Relaxed structures: amorphous Hf74Mg19Al7 oxynitride with 48% N

A learned potential made each cell by melting and quenching, and DFT then relaxed it at 0 K.

A cell of the glass, with its volume free (Al3Hf31Mg8N29O31), relaxed in r2SCAN+rVV10:
102
Lattice="10.753 0 0 0 10.753 0 0 0 10.753" pbc="T T T"
Mg 5.716 0.917 0.194
Hf 7.557 5.174 0.198
N 5.96 6.563 0.158
N 7.801 9.729 0.331
Hf 9.383 8.292 0.362
Hf 0.581 0.044 0.453
N 9.687 1.507 0.481
Hf 1.836 5.628 0.479
Mg 4.769 4.052 0.941
O 5.034 9.722 0.864
N 1.53 1.806 1.012
Hf 3.144 8.775 1
N 4.247 2.037 1.367
O 6.805 1.693 1.701
O 1.875 7.35 1.732
N 10.063 9.806 1.745
Hf 8.444 0.438 1.809
O 9.014 4.314 1.76
Hf 10.531 2.743 1.919
O 6.409 4.608 1.952
N 0.855 4.663 1.959
O 3.507 5.251 2.054
N 1.934 10.022 2.129
Mg 5.457 6.425 2.207
N 9.539 7.359 2.333
Hf 2.737 1.071 2.744
O 6.665 7.868 2.705
O 4.226 8.055 2.683
Al 5.581 9.366 2.702
Al 5.362 1.655 2.856
Hf 0.516 8.723 2.958
Hf 10.146 5.61 3.137
Hf 7.675 3.545 3.195
N 9.178 1.948 3.381
O 1.183 2.3 3.449
Mg 2.874 6.917 3.439
N 4.572 0.034 3.451
Hf 2.33 4.113 3.473
N 7.35 10.285 3.472
Hf 8.276 8.473 3.647
O 3.765 2.727 3.855
O 0.732 6.958 4.148
N 6.29 2.419 4.292
Mg 0.176 0.853 4.384
N 8.667 4.842 4.503
N 10.218 9.602 4.5
O 0.579 4.566 4.688
O 2.206 0.375 4.884
N 3.102 5.349 4.889
Hf 7.379 0.878 5.047
N 5.774 5.309 5.091
Hf 3.828 9.855 5.227
O 2.817 7.955 5.346
O 5.326 8.422 5.418
Hf 4.869 3.503 5.451
N 8.173 7.803 5.645
Hf 9.866 3.711 5.849
Hf 1.415 6.199 5.926
Hf 4.455 6.651 6.015
O 5.857 0.067 6.12
O 0.209 1.898 6.101
Hf 7.447 5.908 6.063
O 8.531 2.135 6.216
Hf 9.89 8.887 6.336
O 3.199 2.856 6.701
Hf 6.669 8.958 6.887
Hf 2.009 1.09 6.969
Al 9.738 0.928 7.063
O 5.979 2.935 7.087
N 8.433 10.251 7.066
O 0.524 4.679 7.191
O 8.631 4.717 7.232
N 3.43 10.329 7.224
O 0.403 10.404 7.24
N 0.197 7.362 7.34
O 3.146 5.88 7.502
N 6.012 6.773 7.494
Mg 5.443 1.139 7.809
Hf 2.276 4.039 8.215
Hf 7.56 3.185 8.462
O 9.303 1.694 8.561
N 1.641 2.136 8.757
N 6.156 9.578 8.768
Hf 10.186 5.848 8.891
Hf 0.936 8.696 8.922
Hf 4.051 9.719 9.027
O 6.874 1.466 9.327
Hf 5.004 5.931 9.258
Hf 8.21 10.663 9.272
O 4.343 0.944 9.476
N 6.301 4.28 9.64
Mg 10.509 2.724 9.669
O 9.006 4.156 9.681
O 0.783 4.566 9.735
N 10.126 9.666 9.661
O 3.746 7.738 9.833
N 3.374 4.334 10.041
O 8.598 6.728 9.96
N 2.215 9.877 10.119
N 0.508 7.116 10.181
Hf 2.996 2.152 10.445
Mg 6.281 8.512 10.585

A cell of the glass, with its volume free (Al3Hf31Mg8N29O31), relaxed in r2SCAN+rVV10:
102
Lattice="10.8701 0 0 0 10.8701 0 0 0 10.8701" pbc="T T T"
O 8.559 9.229 0.112
N 4.268 3.441 0.191
Hf 8.966 3.626 0.361
N 2.864 1.005 0.82
Hf 0.807 1.125 0.857
N 4.982 6.238 0.929
O 7.892 6.613 0.944
N 0.005 7.321 0.891
Mg 3.178 4.909 1
Hf 3.222 9.919 0.998
Mg 5.685 2.314 1.051
O 7.063 3.92 1.084
N 5.377 9.894 1.095
Hf 6.837 8.41 1.195
N 9.428 1.654 1.331
O 2.737 7.934 1.429
N 0.863 9.939 1.356
N 10.157 4.372 1.874
Hf 9.515 6.313 2.086
Hf 6.434 5.472 2.358
Mg 4.183 7.379 2.481
Hf 0.993 8.308 2.458
O 7.607 9.722 2.561
N 1.005 2.07 2.692
O 2.217 4.813 2.725
N 5.28 1.611 2.86
Al 0.741 3.9 2.872
O 6.059 7.508 2.993
Hf 5.717 10.592 3.113
Hf 9.759 1.978 3.308
O 9.878 7.937 3.312
N 3.706 10.076 3.275
Hf 2.899 1.341 3.365
O 8.122 5.733 3.506
N 5.306 4.812 3.881
O 3.549 6.992 4.204
Hf 8.57 9.222 4.245
N 8 2.596 4.333
N 9.7 0.194 4.351
Hf 5.733 2.863 4.408
O 10.666 3.668 4.465
O 1.268 8.723 4.521
N 3.611 2.798 4.595
Hf 3.052 4.92 4.668
Mg 8.745 4.436 4.795
N 6.815 10.832 5.009
Hf 5.445 6.892 5.141
N 2.09 0.584 5.16
O 1.161 5.88 5.163
Hf 3.177 9.44 5.209
N 7.158 8.2 5.346
Hf 0.362 10.468 5.644
Hf 8.321 1.117 5.796
Al 0.346 4.375 6.086
N 4.612 8.37 6.243
N 9.819 8.606 6.207
O 2.047 3.843 6.276
O 4.075 5.559 6.325
O 6.739 5.653 6.34
Hf 0.696 7.429 6.348
Hf 3.283 2.026 6.523
O 5.439 2.655 6.535
N 9.6 5.386 6.483
Hf 8.335 7.022 6.516
Hf 6.088 9.736 6.555
O 4.22 10.866 6.586
O 1.754 9.14 6.887
N 10.023 0.378 7.108
O 7.996 2.559 7.108
O 10.716 3.268 7.504
Hf 5.47 4.542 7.485
Mg 2.778 5.146 7.923
O 1.217 6.257 7.901
O 2.055 1.13 8.088
Hf 8.945 4.104 8.142
Mg 2.907 10.192 8.13
O 3.665 3.417 8.197
O 7.955 7.883 8.193
Hf 9.312 9.544 8.176
N 7.224 10.612 8.191
Hf 0.064 1.56 8.598
Hf 6.774 1.914 8.661
N 6.829 4.004 8.923
O 4.694 5.881 8.877
O 4.785 1.084 9.064
N 10.444 8.121 9.227
N 8.94 2.263 9.538
N 9.535 5.193 9.842
Hf 0.411 6.382 9.845
N 3.662 9.337 9.836
Hf 3.243 2.228 9.928
Mg 8.438 7.149 9.914
Hf 5.585 10.166 9.887
N 10.478 10.795 9.911
O 6.16 8.174 10.098
O 1.114 2.501 10.204
Hf 4.107 7.226 10.215
O 2.401 5.983 10.308
Mg 5.669 4.731 10.423
O 6.685 1.078 10.663
Hf 8.679 0.542 10.758
Al 10.555 9.087 10.853

A cell of the glass, with its volume free (Al3Hf31Mg8N29O31), relaxed in r2SCAN+rVV10:
102
Lattice="10.9441 0 0 0 10.9441 0 0 0 10.9441" pbc="T T T"
O 10.558 9.114 0.041
N 6.539 1.792 0.124
N 9.139 6.751 0.222
O 3.721 1.281 0.367
N 4.882 4.084 0.548
N 7.925 4.255 0.481
N 6.284 6.976 0.501
O 5.632 9.53 0.608
Al 2.029 0.895 0.651
Al 10.598 7.672 1.03
N 9.666 1.653 1.081
O 8.138 10.163 1.139
O 3.335 7.074 1.404
N 10.357 4.688 1.606
O 1.675 2.339 1.658
Hf 6.53 3.126 1.719
Hf 5.024 5.803 1.738
Hf 3.604 9.244 1.667
O 2.002 10.412 1.711
Mg 3.45 3.113 1.824
Hf 8.476 5.661 1.984
Hf 6.814 8.843 2.227
Hf 10.82 2.884 2.265
Hf 8.891 0.464 2.603
O 0.308 7.828 2.616
N 6.631 4.93 2.93
N 8.317 7.535 2.925
N 5.04 10.15 2.931
O 4.851 2.413 3.048
N 3.505 4.857 2.951
N 7.65 2.013 3.234
O 5.596 7.583 3.346
Hf 2.371 6.509 3.379
Mg 1.039 9.547 3.37
N 2.903 8.563 3.574
O 0.685 5.557 3.742
O 7.446 10.294 3.709
O 10.529 10.933 3.652
Hf 5.763 0.817 3.945
O 8.912 5.316 4.066
N 10.41 2.91 4.349
Hf 10.157 7.02 4.316
Hf 7.091 6.559 4.515
Hf 8.279 3.44 4.625
Hf 4.379 4.043 4.616
Hf 4.494 9.018 4.698
Hf 1.041 4.176 5.237
O 5.334 5.72 5.219
O 0.661 8.299 5.223
O 6.189 2.966 5.296
Mg 10.611 1.102 5.43
Mg 8.064 9.749 5.407
N 4.572 0.078 5.484
N 2.704 5.747 5.527
N 8.762 7.858 5.589
N 2.868 3.071 5.656
O 6.127 7.967 5.984
O 10.779 5.902 6.122
Mg 2.826 1.087 6.255
O 7.694 5.351 6.369
O 9.581 10.724 6.364
O 3.499 8.215 6.483
O 8.593 2.94 6.584
Mg 10.389 9.02 6.623
Hf 1.684 7.176 6.656
O 7.128 10.85 6.716
O 0.97 1.112 6.934
Hf 4.737 6.611 6.931
Hf 6.519 3.39 7.266
N 0.763 3.939 7.29
O 4.878 4.556 7.446
Hf 7.842 7.295 7.355
Hf 5.295 0.11 7.482
Hf 9.682 4.512 7.504
Hf 2.835 4.218 7.558
Al 8.536 10.728 7.811
O 3.29 10.885 7.914
N 0.803 8.481 8.146
N 5.544 1.92 8.27
O 2.855 6.217 8.285
N 8.77 8.926 8.263
N 6.095 6.879 8.572
Hf 0.897 2.171 8.659
N 9.192 6.163 8.678
O 7.575 3.982 8.883
O 5.981 9.897 9.037
N 2.723 2.989 9.148
Hf 2.072 9.882 9.06
Hf 10.117 7.966 9.35
N 8.599 0.631 9.426
N 10.243 3.406 9.386
N 1.12 0.522 10.028
Hf 5.313 8.238 9.993
Hf 4.58 2.543 10.076
Hf 7.421 5.809 10.08
Hf 8.503 2.59 10.241
N 3.33 8.747 10.229
Mg 2.571 6.869 10.262
Hf 10.406 5.109 10.626
Hf 6.975 10.89 10.557
Mg 10.181 0.055 10.72
O 0.746 6.678 10.75

A cell of the glass, with its volume free (Al2Hf31Mg8N28O31), relaxed in r2SCAN+rVV10:
100
Lattice="10.836 0 0 0 10.836 0 0 0 10.836" pbc="T T T"
Mg 8.873 0.012 0.111
Hf 5.809 7.896 0.082
N 5.335 4.042 0.372
O 4.113 8.935 0.461
O 9.439 9 0.549
Mg 3.245 3.426 0.596
Hf 6.326 2.288 0.682
N 10.799 1.056 0.792
Mg 1.884 6.329 1.001
N 6.983 6.509 1.183
Hf 0.732 10.028 1.343
O 6.55 9.289 1.389
Hf 8.774 5.444 1.615
Hf 9.44 2.225 1.706
Al 5.492 5.447 1.702
N 1.509 8.144 1.711
O 10.241 4.062 1.937
N 3.855 6.444 1.957
Mg 8.173 8.357 2.029
N 2.665 10.699 1.961
N 8.269 0.539 2.181
O 7.616 3.559 2.212
Hf 3.389 8.606 2.382
N 5.318 1.626 2.492
N 2.731 3.132 2.702
Hf 6.405 10.678 2.749
O 9.387 6.937 2.898
O 1.322 5.644 3.072
Hf 3.338 1.277 3.295
Mg 0.715 3.64 3.348
Hf 0.509 7.455 3.358
O 10.689 9.627 3.377
N 5.354 4.813 3.512
Hf 3.269 4.988 3.486
Hf 6.327 3.088 3.698
O 4.798 9.81 3.783
N 7.768 9.104 3.915
Hf 9.074 0.115 4.017
N 10.089 2.005 3.956
O 2.355 8.352 4.224
N 7.122 0.733 4.819
O 2.129 0.61 4.941
Al 9.084 3.023 5.117
Hf 8.765 7.719 5.08
Mg 1.024 9.688 5.109
O 9.595 4.704 5.226
Mg 5.586 5.937 5.256
O 7.534 6.284 5.345
N 7.328 3.406 5.426
N 1.378 3.646 5.421
N 0.049 7.34 5.432
Hf 6.271 9.572 5.414
O 3.357 5.695 5.462
Hf 0.633 1.8 5.907
O 10.248 10.615 5.933
N 4.416 2.23 5.964
Hf 3.17 7.687 5.984
N 5.118 7.933 6.058
Hf 0.378 5.379 6.174
Hf 6.422 1.857 6.556
O 9.67 2.416 6.741
N 7.787 8.761 6.652
O 2.125 9.505 6.774
Hf 3.359 0.368 6.905
Hf 3.029 3.499 6.879
Hf 7.995 4.905 6.879
O 5.443 10.782 6.852
O 5.992 5.508 7.126
Hf 9.132 10.081 7.53
N 1.95 1.757 7.552
O 9.924 5.209 7.745
O 1.62 5.057 7.838
Hf 6.32 7.475 7.82
O 2.811 7.413 7.886
O 7.607 0.681 7.991
N 7.175 3.356 8.129
N 4.03 4.123 8.548
O 7.828 6.322 8.529
N 10.183 8.575 8.465
Hf 1.363 8.688 8.74
O 3.88 10.457 8.731
Hf 8.785 2.28 8.821
Mg 5.991 10.573 8.857
O 9.918 0.499 9.019
Hf 3.099 5.861 9.14
Hf 5.831 4.65 9.159
N 5.044 6.636 9.418
O 10.623 3.103 9.478
Hf 0.189 5.054 9.513
N 7.015 8.77 9.456
Hf 0.893 1.342 9.798
Hf 8.923 7.707 9.797
O 1.376 6.993 9.878
N 1.535 10.151 10.149
O 5.491 0.788 10.497
O 2.696 1.824 10.531
O 2.021 4.762 10.642
N 9.655 5.964 10.724
Hf 3.539 10.828 10.704
N 8.22 2.114 10.758

A cell of the glass, with its volume free (Al3Hf31Mg8N29O31), relaxed in r2SCAN+rVV10:
102
Lattice="10.8405 0 0 0 10.8405 0 0 0 10.8405" pbc="T T T"
Hf 2.704 2.668 0.053
Hf 3.356 8.518 0.148
Hf 0.493 0.079 0.227
Mg 6.316 8.118 0.158
O 1.068 3.789 0.253
O 1.624 7.22 0.447
N 9.099 4.249 0.529
O 6.419 4.736 0.511
N 10.344 9.175 0.544
O 4.543 6.892 0.763
O 4.996 9.492 0.917
N 8.021 7.176 0.987
N 2.193 9.826 1.073
Hf 5.574 0.584 1.246
O 3.554 4.424 1.215
Mg 1.551 5.394 1.348
N 3.686 1.443 1.41
O 7.582 10.624 1.4
Hf 10.501 2.957 1.638
Hf 8.823 8.861 1.776
Hf 7.485 3.745 1.944
N 0.823 1.202 1.982
Hf 1.027 8.412 2.242
Al 2.475 0.308 2.339
Mg 9.321 6.026 2.284
N 5.989 2.398 2.693
Hf 4.14 6.16 2.721
N 8.948 2.568 2.9
N 0.264 4.711 2.889
Hf 3.947 2.765 3.043
Mg 8.27 0.73 3.057
N 2.377 6.996 3.063
N 10.099 7.732 3.082
O 9.773 10.335 3.136
N 7.79 4.983 3.545
N 1.775 9.734 3.783
O 2.71 1.326 3.86
N 3.474 4.621 3.911
Hf 0.456 0.593 4.107
O 4.944 7.303 4.101
Hf 9.602 4.041 4.391
N 7.562 8.673 4.444
Hf 1.569 5.506 4.591
O 7.179 0.81 4.723
O 0.286 2.539 4.746
Mg 6.851 6.616 4.735
Hf 3.323 8.584 4.689
Hf 9.485 8.881 4.729
O 4.773 10.111 4.663
Hf 6.627 2.788 4.766
O 4.587 2.493 5.073
Al 6.479 9.992 5.124
Mg 3.633 0.708 5.554
Al 4.11 4.168 5.598
N 9.831 10.836 5.577
N 10.658 5.27 5.721
N 8.478 3.047 5.814
O 2.34 7.115 5.814
N 5.768 4.906 5.981
N 2.454 4.161 6.407
Hf 0.898 2.633 6.63
O 3.222 9.394 6.606
N 1.727 0.802 6.682
O 9.815 8.334 6.737
Hf 8.277 1.102 6.772
O 6.396 2.33 6.883
O 7.798 6.325 6.872
O 6.917 10.339 6.854
O 5.942 8.164 7.212
Hf 7.597 4.19 7.26
Hf 10.03 6.251 7.402
Hf 10.684 10.374 7.387
Hf 5.606 6.294 7.595
O 10.19 1.709 7.655
Hf 2.467 7.826 7.789
O 4.488 0.769 7.917
Hf 7.936 8.606 7.988
Mg 5.411 9.83 8.151
Hf 2.294 4.811 8.312
Hf 2.654 10.832 8.328
N 0.995 6.462 8.366
N 8.962 10.42 8.397
O 0.841 3.457 8.549
N 9.09 4.757 8.557
N 3.784 6.312 8.605
O 7.97 2.178 8.739
Hf 5.513 2.345 8.732
O 6.123 4.398 8.719
N 1.183 9.353 8.675
O 3.792 9.155 9.14
O 9.122 7.368 9.155
Hf 9.869 3.055 9.407
N 3.797 3.5 9.409
O 6.332 6.688 9.547
O 6.914 9.419 9.572
O 1.918 1.11 9.845
Mg 0.162 7.879 9.882
Hf 8.072 0.435 10.083
N 6.125 1.289 10.35
Hf 4.813 5.217 10.325
Hf 8.097 5.772 10.294
N 9.768 1.461 10.78

A cell of the glass, with its volume free (Al3Hf29Mg8N27O30), relaxed in r2SCAN+rVV10:
97
Lattice="10.8744 0 0 0 10.8744 0 0 0 10.8744" pbc="T T T"
O 2.129 2.148 0.125
Hf 0.98 6.966 0.09
N 5.47 9.097 0.111
N 2.931 10.381 0.061
N 0.527 9.001 0.179
O 2.076 4.944 0.364
Hf 8.102 1.373 0.655
N 4.785 1.536 0.731
Hf 6.221 7.329 0.656
O 5.534 4.502 0.835
Hf 0.22 3.087 0.88
N 10.182 1.294 1.104
Hf 9.071 5.916 1.199
O 2.742 7.534 1.211
Hf 3.792 5.637 1.427
Hf 4.792 10.548 1.44
Al 5.478 2.952 1.62
Al 3 1.846 1.746
Mg 9.869 8.831 1.677
O 9.739 4.107 1.804
O 8.011 7.765 1.754
Hf 1.973 9.35 1.908
N 10.77 6.905 1.993
O 7.016 2.381 2.206
O 3.93 3.301 2.507
N 5.309 6.914 2.52
N 1.41 2.571 2.555
O 6.363 10.44 2.653
N 3.159 0.161 2.752
N 0.26 9.9 2.982
Hf 0.147 1.048 3.151
O 8.4 5.621 3.225
N 2.811 5.694 3.323
Hf 7.139 7.029 3.6
Hf 0.84 6.647 3.744
Hf 2.258 3.844 3.926
Mg 9.557 4.156 3.883
O 2.302 8.284 3.881
O 9.509 2.033 3.968
Mg 7.443 2.424 4.049
O 0.498 4.73 4.356
Hf 4.037 7.022 4.397
Hf 6.293 10.127 4.561
Mg 3.262 0.951 4.726
N 7.566 8.575 4.861
O 1.23 0.862 5.001
Hf 0.888 9.498 5.077
N 7.31 0.838 5.235
O 8.126 3.84 5.232
O 5.98 6.173 5.154
N 10.772 7.71 5.221
O 4.786 8.755 5.26
O 3.198 2.905 5.412
O 4.722 0.226 5.902
Hf 9.26 1.224 5.901
O 3.445 6.514 6.191
N 10.073 10.292 6.165
Hf 9.171 8.325 6.29
Hf 7.016 4.877 6.486
Mg 6.309 7.868 6.588
Al 3.979 9.604 6.734
N 5.865 3.131 6.754
N 2.124 9.846 6.868
Hf 6.352 1.248 7.039
O 10.576 2.412 6.976
O 7.934 6.745 6.995
Hf 1.171 0.98 7.242
Hf 3.941 3.479 7.261
O 7.463 9.454 7.58
N 8.317 1.319 7.78
O 2.612 4.861 7.997
O 5.455 5.345 8.047
N 4.807 8.475 8.004
N 2.616 2.067 8.162
O 8.202 4.542 8.18
Hf 3.781 6.646 8.168
N 9.932 8.341 8.313
N 5.237 0.483 8.631
Hf 0.953 8.976 8.619
Hf 9.091 10.361 8.625
Hf 9.226 2.942 8.671
N 0.225 0.133 8.838
Mg 8.881 6.515 8.874
N 2.148 7.421 9.225
Hf 6.173 9.723 9.177
O 4.298 3.374 9.489
Hf 2.151 3.745 9.543
O 0.14 3.332 9.685
Hf 3.757 1.166 9.788
Hf 6.407 4.476 9.799
N 7.832 2.896 10.254
O 10.214 5.965 10.344
N 7.945 10.607 10.294
Mg 3.596 8.436 10.378
N 7.498 6.091 10.472
O 4.562 6.51 10.48
Mg 0.776 0.2 10.75
